Relaxed structures from a DFT study of a Si dangling bond (backed by three Si, a centre of the Pb family) near the interface of SiO2 on Si(001) under 1.5% biaxial compression

They can include metastable forms and reference structures, such as a clean host or a free molecule. Learned potentials proposed many of the starting structures, and made any amorphous part.

A periodic cell (H5O69Si133, net moment 1 μB), relaxed in HSE06:
207
Lattice="10.7253 0 0 0 10.7253 0 0.5164 0.1638 30.357" pbc="T T T"
O 2.784 8.057 0.165
O 8.189 2.667 0.259
Si 4.364 4.04 0.626
Si 1.636 6.976 0.621
Si 3.895 9.173 0.638
Si 1.275 1.285 0.732
Si 7.146 1.518 0.799
Si 9.304 3.727 0.837
Si 7.342 7.254 0.809
Si 9.011 8.958 0.792
Si 2.789 5.31 1.865
Si 2.799 0.035 1.988
Si 8.213 5.432 2.013
Si 0.106 8.075 2.007
Si 5.497 8.082 1.987
Si 5.598 2.722 2.085
Si 0.041 2.577 2.208
Si 8.185 10.676 2.152
Si 4.159 6.646 3.3
Si 4.168 1.362 3.371
Si 1.478 4.02 3.361
Si 6.891 4.093 3.442
Si 9.582 6.687 3.429
Si 1.452 9.423 3.384
Si 6.74 9.415 3.465
Si 9.493 1.246 3.575
Si 2.82 2.692 4.748
Si 2.819 8.022 4.684
Si 8.162 8.039 4.749
Si 5.45 0.04 4.824
Si 8.172 2.694 4.822
Si 0.175 5.346 4.793
Si 5.482 5.381 4.773
Si 0.159 10.677 4.871
Si 4.154 4.028 6.141
Si 1.508 6.712 6.132
Si 4.115 9.364 6.128
Si 1.492 1.351 6.162
Si 6.816 1.368 6.182
Si 9.546 4.011 6.167
Si 6.832 6.714 6.15
Si 9.493 9.348 6.176
Si 0.143 2.669 7.544
Si 5.484 2.704 7.537
Si 2.828 5.373 7.523
Si 8.181 5.354 7.507
Si 0.136 8.017 7.514
Si 5.481 8.057 7.514
Si 2.804 10.711 7.52
Si 8.169 10.731 7.528
Si 4.143 1.345 8.875
Si 9.511 1.335 8.92
Si 1.491 4.017 8.892
Si 6.847 4.028 8.904
Si 4.161 6.713 8.913
Si 9.529 6.677 8.883
Si 1.454 9.375 8.892
Si 6.812 9.403 8.895
Si 8.166 8.025 10.213
Si 2.831 2.68 10.265
Si 8.169 2.683 10.296
Si 10.867 5.336 10.256
Si 5.515 5.369 10.275
Si 2.799 8.054 10.278
Si 10.855 10.708 10.278
Si 5.473 10.764 10.259
Si 1.494 1.332 11.627
Si 4.185 4.016 11.645
Si 1.481 6.659 11.636
Si 6.862 6.71 11.641
Si 9.48 9.347 11.6
Si 4.131 9.439 11.63
Si 6.781 1.372 11.67
Si 9.536 4.022 11.657
Si 10.784 7.955 12.949
Si 5.502 8.098 12.937
Si 8.101 10.669 12.943
Si 10.896 2.666 12.99
Si 2.872 5.356 13.017
Si 8.196 5.367 13.035
Si 5.478 2.726 13.113
Si 2.81 10.758 13.06
Si 9.463 1.29 14.22
Si 1.408 9.289 14.244
Si 4.23 6.777 14.335
Si 1.545 3.985 14.37
Si 6.785 9.377 14.399
Si 4.134 1.375 14.51
Si 6.861 4.102 14.473
Si 9.501 6.688 14.465
Si 10.732 10.575 15.544
Si 2.778 8.057 15.647
Si 8.235 2.633 15.673
Si 10.931 5.316 15.72
Si 5.695 5.682 15.806
Si 8.117 8.054 15.81
Si 5.483 10.728 15.831
Si 3.002 2.905 15.908
O 1.086 0.81 16.316
Si 9.952 3.593 16.917
Si 4.167 4.545 17.015
Si 1.766 6.475 17.024
Si 3.922 9.489 17.036
Si 7.134 1.136 17.089
Si 9.265 9.598 17.065
Si 0.813 1.966 17.418
O 2.325 2.562 17.419
Si 6.783 7.034 17.458
O 2.974 5.524 17.568
O 8.217 10.742 17.595
O 4.939 3.961 18.317
H 9.547 3.985 18.276
O 1.09 7.122 18.348
O 6.63 1.945 18.409
O 9.844 8.867 18.409
Si 5.234 8.433 18.604
O 10.985 1.242 18.75
Si 6.204 3.345 19.085
O 7.461 4.371 19.122
O 9.443 6.321 19.133
Si 10.487 7.564 19.127
Si 7.872 5.933 19.337
O 5.862 9.69 19.468
O 4.622 7.412 19.741
Si 10.707 1.247 20.334
O 5.728 3.089 20.589
O 10.923 7.99 20.62
O 9.13 1.179 20.734
O 0.594 2.611 20.899
O 7.622 6.248 20.924
Si 5.506 10.264 20.946
O 0.679 10.631 20.922
O 4.503 0.798 20.967
O 3.161 3.001 21.272
Si 4.446 7.543 21.353
Si 4.604 2.337 21.459
Si 10.767 9.289 21.563
O 6.87 10.758 21.627
O 2.938 7.138 21.74
O 1.435 4.914 21.78
O 4.785 9.071 21.767
O 9.176 9.514 21.779
Si 8.437 0.223 21.853
Si 1.681 3.304 21.852
O 5.427 6.572 22.178
Si 6.927 6.025 22.376
Si 2.247 6.002 22.649
O 6.906 4.473 22.842
O 5.12 2.479 22.987
O 0.767 9.065 22.973
O 8.65 0.84 23.324
O 1.444 2.685 23.32
O 3.395 5.165 23.418
O 7.63 6.861 23.573
Si 6.127 3.437 23.819
O 1.333 6.663 23.792
H 1.885 3.062 24.085
Si 0.653 8.059 24.221
O 9.853 7.753 24.561
O 7.141 2.509 24.651
Si 7.986 1.142 24.755
O 5.291 4.286 24.914
Si 3.86 5.016 24.945
Si 8.446 7.116 24.946
O 7.034 10.629 25.212
O 1.357 8.724 25.487
O 2.719 4.079 25.618
O 3.974 6.452 25.651
O 9.19 1.36 25.803
O 8.635 5.716 25.751
O 7.747 8.182 25.942
O 5.262 8.744 26.067
Si 6.736 9.405 26.231
H 2.843 10.566 26.346
O 0.735 2.61 26.487
Si 4.401 7.549 26.756
Si 2.082 9.385 26.763
Si 9.963 2.177 26.948
Si 2.013 3.479 26.937
Si 8.832 5.135 27.249
O 9.161 3.55 27.259
O 3.082 8.247 27.369
O 3.071 2.521 27.684
O 5.201 4.096 27.737
O 6.862 9.994 27.74
O 1.632 4.699 27.912
O 5.247 6.765 27.895
O 0.982 9.817 27.861
O 10.049 5.95 27.966
O 5.348 1.405 28.057
O 7.479 5.366 28.086
O 10.099 1.182 28.22
Si 4.52 2.754 28.346
Si 5.913 5.391 28.424
Si 6.095 0.189 28.826
Si 0.571 5.444 28.871
Si 10.802 10.622 28.919
O 1.349 6.628 29.637
O 9.73 9.598 29.574
O 5.03 10.005 29.635
H 7.587 7.175 29.734
O 7.129 0.863 29.854
O 4.388 3.034 29.934
O 10.721 4.384 29.933
O 5.7 5.276 30.033
O 0.95 0.376 30.184
H 2.331 2.435 30.154

A periodic cell (H5O69Si133, charge -1), relaxed in HSE06:
207
Lattice="10.7253 0 0 0 10.7253 0 0.5164 0.1638 30.357" pbc="T T T"
O 2.785 8.053 0.164
O 8.19 2.664 0.26
Si 4.365 4.039 0.626
Si 1.636 6.972 0.625
Si 3.896 9.169 0.642
Si 1.278 1.285 0.734
Si 7.146 1.516 0.802
Si 9.304 3.724 0.84
Si 7.346 7.253 0.814
Si 9.015 8.96 0.796
Si 2.79 5.307 1.869
Si 2.799 0.031 1.992
Si 8.216 5.43 2.018
Si 0.109 8.073 2.012
Si 5.499 8.08 1.993
Si 5.598 2.72 2.088
Si 0.041 2.573 2.212
Si 8.185 10.674 2.156
Si 4.161 6.643 3.307
Si 4.169 1.358 3.376
Si 1.48 4.016 3.366
Si 6.893 4.089 3.448
Si 9.584 6.684 3.436
Si 1.455 9.42 3.392
Si 6.742 9.411 3.472
Si 9.493 1.244 3.581
Si 2.822 8.019 4.694
Si 5.452 0.037 4.833
Si 2.821 2.689 4.756
Si 8.174 2.691 4.831
Si 0.178 5.343 4.8
Si 5.484 5.378 4.781
Si 8.165 8.036 4.758
Si 0.16 10.674 4.878
Si 1.512 6.708 6.143
Si 4.119 9.362 6.141
Si 1.493 1.349 6.171
Si 6.818 1.365 6.193
Si 4.157 4.024 6.151
Si 9.549 4.008 6.177
Si 6.835 6.711 6.16
Si 9.497 9.344 6.186
Si 5.486 2.7 7.549
Si 2.833 5.37 7.535
Si 8.183 5.351 7.519
Si 0.14 8.014 7.526
Si 5.486 8.054 7.528
Si 2.804 10.709 7.532
Si 8.173 10.727 7.54
Si 0.147 2.667 7.557
Si 4.144 1.341 8.888
Si 9.515 1.331 8.933
Si 1.497 4.014 8.907
Si 6.85 4.024 8.918
Si 4.167 6.708 8.929
Si 9.534 6.673 8.896
Si 1.458 9.371 8.908
Si 6.818 9.399 8.911
Si 8.176 8.022 10.232
Si 2.837 2.679 10.284
Si 8.17 2.677 10.31
Si 10.874 5.336 10.27
Si 5.52 5.363 10.294
Si 2.807 8.053 10.295
Si 10.857 10.706 10.295
Si 5.47 10.756 10.27
Si 1.504 1.323 11.645
Si 9.483 9.348 11.625
Si 6.772 1.368 11.679
Si 4.187 4.016 11.67
Si 9.543 4.016 11.665
Si 1.487 6.662 11.653
Si 6.867 6.709 11.657
Si 4.138 9.433 11.656
Si 10.898 2.657 13
Si 2.882 5.369 13.041
Si 8.206 5.362 13.042
Si 10.809 7.972 12.975
Si 5.512 8.089 12.966
Si 8.071 10.653 12.955
Si 5.471 2.71 13.136
Si 2.817 10.752 13.089
Si 9.448 1.272 14.205
Si 1.458 9.263 14.299
Si 1.556 3.978 14.374
Si 4.225 6.795 14.378
Si 6.765 9.382 14.448
Si 6.87 4.09 14.473
Si 9.518 6.688 14.463
Si 4.16 1.338 14.556
Si 10.738 10.577 15.529
Si 8.235 2.614 15.672
Si 10.96 5.334 15.716
Si 2.892 8.145 15.748
Si 5.715 5.675 15.805
Si 8.13 8.044 15.81
Si 3.005 2.888 15.916
Si 5.41 10.639 15.93
O 1.02 0.925 16.239
Si 9.932 3.634 16.908
Si 4.177 4.537 17.006
Si 1.81 6.511 17.009
Si 7.111 1.107 17.077
Si 9.28 9.598 17.058
Si 3.674 9.738 17.268
Si 0.784 2.013 17.407
O 2.3 2.594 17.424
Si 6.766 7.057 17.458
O 2.988 5.519 17.556
O 8.227 10.739 17.584
O 4.941 3.948 18.315
H 9.497 4.041 18.25
O 1.098 7.099 18.348
O 6.657 1.947 18.406
O 9.864 8.873 18.407
Si 5.166 8.482 18.509
O 10.965 1.243 18.723
Si 6.213 3.341 19.075
O 7.455 4.384 19.136
O 9.442 6.33 19.132
Si 10.498 7.56 19.113
Si 7.864 5.953 19.319
O 5.892 9.671 19.44
O 4.617 7.423 19.685
Si 10.703 1.242 20.306
O 5.735 3.079 20.582
O 10.931 7.984 20.615
O 9.129 1.177 20.725
O 0.593 2.603 20.881
O 7.64 6.258 20.922
Si 5.515 10.245 20.901
O 0.676 10.633 20.906
O 4.512 0.783 20.953
O 3.165 2.984 21.268
Si 4.448 7.54 21.285
Si 4.611 2.318 21.438
Si 10.771 9.288 21.542
O 6.868 10.746 21.615
O 2.942 7.133 21.705
O 4.791 9.058 21.736
Si 8.432 0.215 21.833
Si 1.683 3.293 21.828
O 1.443 4.905 21.758
O 9.18 9.51 21.77
O 5.412 6.557 22.13
Si 6.914 6.028 22.349
Si 2.255 6.002 22.613
O 6.901 4.476 22.831
O 5.12 2.469 22.975
O 0.764 9.074 22.964
O 8.644 0.829 23.311
O 1.434 2.687 23.305
O 3.394 5.167 23.404
O 7.588 6.86 23.575
Si 6.123 3.435 23.797
O 1.338 6.662 23.76
H 1.889 3.068 24.059
Si 0.645 8.048 24.191
O 9.843 7.728 24.519
O 7.142 2.513 24.637
Si 7.984 1.145 24.736
O 5.285 4.275 24.902
Si 3.861 5.016 24.926
Si 8.432 7.113 24.925
O 7.032 10.638 25.216
O 1.326 8.694 25.484
O 2.718 4.089 25.614
O 3.983 6.451 25.638
O 8.627 5.72 25.748
O 9.191 1.366 25.788
O 7.76 8.192 25.933
O 5.269 8.742 26.067
Si 6.742 9.408 26.226
H 2.821 10.548 26.309
O 0.736 2.613 26.482
Si 4.403 7.546 26.744
Si 2.067 9.369 26.742
Si 9.962 2.178 26.936
Si 2.014 3.483 26.929
Si 8.831 5.138 27.241
O 9.161 3.551 27.252
O 3.079 8.243 27.351
O 3.072 2.525 27.678
O 5.209 4.091 27.734
O 6.864 9.991 27.74
O 1.631 4.699 27.912
O 5.242 6.76 27.89
O 0.98 9.812 27.851
O 10.049 5.949 27.963
O 5.343 1.399 28.057
O 7.48 5.367 28.085
O 10.097 1.179 28.205
Si 4.521 2.752 28.342
Si 5.914 5.389 28.42
Si 6.096 0.184 28.826
Si 0.569 5.442 28.87
Si 10.805 10.623 28.91
O 1.348 6.625 29.639
O 9.737 9.602 29.576
O 5.033 9.999 29.637
H 7.59 7.174 29.739
O 7.128 0.864 29.853
O 4.391 3.034 29.93
O 10.717 4.381 29.931
O 5.699 5.276 30.029
O 0.962 0.386 30.165
H 2.34 2.443 30.169

A periodic cell (H5O69Si133, charge +1), relaxed in HSE06:
207
Lattice="10.7253 0 0 0 10.7253 0 0.5164 0.1638 30.357" pbc="T T T"
O 2.785 8.057 0.165
O 8.19 2.667 0.257
Si 4.363 4.04 0.623
Si 1.635 6.976 0.616
Si 3.895 9.173 0.633
Si 1.275 1.283 0.728
Si 7.148 1.518 0.795
Si 9.306 3.726 0.832
Si 7.341 7.252 0.803
Si 9.008 8.956 0.788
Si 2.788 5.311 1.861
Si 2.8 0.035 1.984
Si 8.214 5.432 2.006
Si 0.105 8.075 2.001
Si 5.498 8.082 1.981
Si 5.598 2.722 2.081
Si 8.187 10.675 2.147
Si 0.044 2.578 2.205
Si 4.159 6.646 3.293
Si 4.169 1.361 3.364
Si 1.48 4.021 3.356
Si 6.893 4.093 3.435
Si 9.582 6.686 3.422
Si 1.452 9.423 3.376
Si 6.74 9.414 3.458
Si 9.495 1.245 3.568
Si 2.821 2.692 4.74
Si 2.819 8.021 4.676
Si 8.163 8.038 4.74
Si 5.452 0.039 4.817
Si 8.173 2.693 4.814
Si 0.175 5.346 4.786
Si 5.483 5.381 4.765
Si 0.161 10.675 4.864
Si 4.155 4.028 6.132
Si 1.508 6.712 6.123
Si 6.833 6.714 6.14
Si 4.116 9.363 6.118
Si 1.494 1.35 6.153
Si 6.817 1.368 6.173
Si 9.547 4.009 6.158
Si 9.494 9.347 6.168
Si 0.145 2.667 7.535
Si 5.485 2.704 7.527
Si 2.828 5.372 7.512
Si 8.182 5.354 7.496
Si 0.136 8.017 7.505
Si 5.482 8.056 7.504
Si 2.807 10.711 7.511
Si 8.171 10.731 7.518
Si 4.147 1.345 8.865
Si 9.512 1.335 8.91
Si 1.491 4.016 8.881
Si 6.85 4.027 8.893
Si 4.163 6.71 8.902
Si 9.53 6.675 8.873
Si 1.456 9.374 8.88
Si 6.814 9.402 8.883
Si 10.865 5.333 10.245
Si 8.166 8.024 10.204
Si 5.481 10.766 10.247
Si 2.833 2.68 10.254
Si 8.173 2.687 10.285
Si 5.516 5.365 10.265
Si 2.799 8.05 10.264
Si 10.857 10.707 10.266
Si 1.49 1.337 11.612
Si 4.19 4.011 11.635
Si 1.482 6.654 11.62
Si 6.864 6.704 11.629
Si 9.484 9.341 11.588
Si 4.133 9.44 11.608
Si 6.788 1.374 11.657
Si 9.537 4.023 11.651
Si 10.78 7.942 12.938
Si 5.499 8.101 12.921
Si 8.123 10.682 12.929
Si 10.898 2.668 12.985
Si 2.863 5.345 13.004
Si 8.195 5.366 13.032
Si 2.814 10.757 13.035
Si 5.486 2.724 13.104
Si 9.479 1.292 14.227
Si 1.396 9.307 14.207
Si 4.245 6.755 14.308
Si 1.544 3.981 14.37
Si 6.811 9.362 14.363
Si 4.117 1.38 14.486
Si 6.866 4.095 14.47
Si 9.503 6.681 14.465
Si 2.714 8.003 15.605
Si 10.744 10.57 15.554
Si 8.246 2.635 15.677
Si 10.921 5.297 15.729
Si 5.687 5.67 15.801
Si 8.127 8.064 15.808
Si 5.533 10.769 15.791
Si 3.006 2.904 15.907
O 1.123 0.762 16.347
Si 4.143 9.264 16.838
Si 9.965 3.569 16.936
Si 4.165 4.539 17.022
Si 1.743 6.443 17.049
Si 7.162 1.149 17.11
Si 9.274 9.598 17.072
Si 0.833 1.938 17.431
O 2.342 2.543 17.418
Si 6.783 7.03 17.43
O 2.975 5.522 17.577
O 8.223 10.739 17.608
O 4.936 3.954 18.319
H 9.566 3.959 18.298
O 6.631 1.948 18.418
O 1.085 7.116 18.363
O 9.853 8.869 18.411
Si 5.246 8.423 18.664
O 10.998 1.226 18.761
Si 6.2 3.348 19.097
O 7.452 4.385 19.105
O 9.422 6.333 19.119
Si 10.481 7.567 19.143
Si 7.862 5.937 19.358
O 5.817 9.718 19.471
O 4.627 7.403 19.769
Si 10.716 1.242 20.351
O 5.732 3.097 20.598
O 10.911 7.987 20.633
O 9.137 1.178 20.738
O 0.607 2.61 20.896
O 7.606 6.254 20.931
O 0.684 10.623 20.931
O 4.496 0.816 20.985
Si 5.493 10.284 20.972
O 3.165 3.025 21.273
Si 4.44 7.544 21.392
Si 4.602 2.357 21.478
Si 10.767 9.287 21.584
O 6.875 10.757 21.615
O 1.426 4.919 21.79
O 2.931 7.139 21.752
O 4.776 9.079 21.775
O 9.176 9.518 21.791
Si 8.44 0.23 21.865
Si 1.683 3.31 21.861
O 5.431 6.583 22.205
Si 6.931 6.03 22.402
Si 2.239 6 22.668
O 6.911 4.476 22.85
O 5.124 2.492 23
O 0.774 9.061 22.984
O 8.64 0.855 23.327
O 1.449 2.677 23.32
O 3.395 5.167 23.424
O 7.649 6.872 23.577
Si 6.132 3.447 23.84
O 1.327 6.663 23.808
H 1.874 3.052 24.096
Si 0.659 8.064 24.243
O 9.858 7.767 24.581
O 7.14 2.514 24.667
Si 7.982 1.143 24.768
O 5.295 4.304 24.922
Si 3.856 5.019 24.957
Si 8.453 7.121 24.962
O 7.031 10.626 25.208
O 1.375 8.733 25.494
O 2.719 4.069 25.614
O 3.958 6.456 25.659
O 9.191 1.353 25.809
O 8.636 5.716 25.753
O 7.744 8.183 25.95
O 5.258 8.743 26.063
Si 6.73 9.406 26.233
H 2.853 10.576 26.364
O 0.734 2.607 26.484
Si 4.399 7.553 26.762
Si 2.092 9.395 26.777
Si 2.01 3.475 26.937
Si 9.964 2.176 26.953
O 9.161 3.548 27.259
Si 8.832 5.133 27.252
O 3.087 8.255 27.385
O 3.067 2.519 27.686
O 5.194 4.1 27.737
O 6.859 9.997 27.739
O 1.632 4.701 27.906
O 5.25 6.767 27.895
O 0.982 9.821 27.866
O 10.047 5.95 27.968
O 5.349 1.41 28.056
O 7.478 5.362 28.087
O 10.1 1.186 28.227
Si 4.516 2.755 28.346
Si 5.912 5.391 28.424
Si 6.093 0.192 28.825
Si 0.572 5.444 28.867
Si 10.799 10.622 28.923
O 1.35 6.628 29.634
O 9.725 9.595 29.571
O 5.026 10.008 29.633
H 7.586 7.172 29.728
O 7.128 0.862 29.855
O 4.385 3.034 29.935
O 10.726 4.382 29.931
O 5.699 5.277 30.034
H 2.33 2.428 30.145
O 0.941 0.37 30.196
